Relaxed structures: InAs0.1875P0.8125/In0.375Al0.625As0.75P0.25 on InP(001)

Each layer is strained to the substrate's lattice, and an alloy is one quasirandom cell.

A superlattice of the two layers (Al13As24In35P24), relaxed in r2SCAN:
96
Lattice="8.3226 0 0 0 8.3226 0 0 0 34.8156" pbc="T T T"
In 4.195 0.012 0.744
In 8.291 0.024 0.783
In 4.131 4.149 0.821
In 0.034 4.137 0.862
P 6.229 0.007 2.269
P 2.097 4.166 2.338
P 6.229 4.151 2.259
As 2.096 8.313 2.293
In 6.199 2.089 3.736
In 6.238 6.229 3.738
In 2.131 2.107 3.806
In 2.088 6.211 3.837
P 4.187 2.095 5.281
As 8.304 2.093 5.267
P 4.191 6.226 5.262
P 8.296 6.223 5.251
In 4.209 8.316 6.71
In 8.277 8.275 6.741
In 4.173 4.167 6.763
In 8.315 4.203 6.795
P 2.09 4.169 8.242
P 6.236 4.168 8.247
As 2.089 8.317 8.229
P 6.235 8.316 8.236
In 2.08 2.115 9.746
In 6.243 2.08 9.695
In 6.237 6.243 9.704
In 2.085 6.209 9.754
P 4.181 2.081 11.189
P 8.304 2.081 11.191
P 4.18 6.242 11.184
P 8.304 6.242 11.186
In 4.185 4.171 12.64
In 8.299 4.164 12.65
In 4.203 8.314 12.649
In 8.278 8.32 12.659
P 2.086 4.173 14.063
P 6.237 4.179 14.128
As 2.085 8.31 14.17
P 6.235 8.301 14.184
In 6.203 2.104 15.584
In 2.118 2.168 15.594
In 2.082 6.151 15.64
In 6.24 6.21 15.663
P 4.16 2.193 17.097
As 8.321 2.188 17.103
P 0.018 6.136 17.134
P 4.143 6.138 17.132
Al 4.154 4.153 18.448
In 4.1 0.02 18.458
Al 0.006 4.194 18.498
In 0.064 8.297 18.502
As 2.094 4.075 19.848
As 6.228 4.171 19.802
As 6.229 8.315 19.932
P 2.096 0.084 20.012
Al 2.086 2.066 21.316
In 6.234 2.108 21.416
In 2.099 6.242 21.367
In 6.22 6.215 21.434
As 0.135 2.075 22.814
As 4.023 2.076 22.843
As 0.02 6.252 22.944
As 4.137 6.252 22.996
Al 0.076 0.036 24.23
Al 0.044 4.13 24.173
Al 4.113 4.124 24.217
Al 4.078 0.042 24.273
As 6.257 4.047 25.449
As 6.257 0.111 25.501
P 2.056 0.006 25.615
As 2.059 4.162 25.574
Al 2.029 2.065 26.888
Al 6.297 2.102 26.927
In 6.283 6.221 26.93
Al 2.03 6.263 26.898
P 0.021 2.164 28.195
As 4.146 2.162 28.181
P 0.128 6.166 28.307
As 4.032 6.17 28.305
Al 0.059 4.131 29.572
In 0.076 0.04 29.653
In 4.088 0.047 29.725
Al 4.11 4.125 29.652
As 6.264 4.15 30.869
As 2.061 4.035 31.048
As 6.264 8.322 31.123
P 2.058 0.113 31.242
In 2.063 6.232 32.534
In 6.264 6.159 32.545
Al 2.068 2.072 32.57
In 6.258 2.151 32.564
As 0.099 2.112 34.033
As 4.066 2.111 34.001
As 0.002 6.21 34.117
As 4.163 6.211 34.064
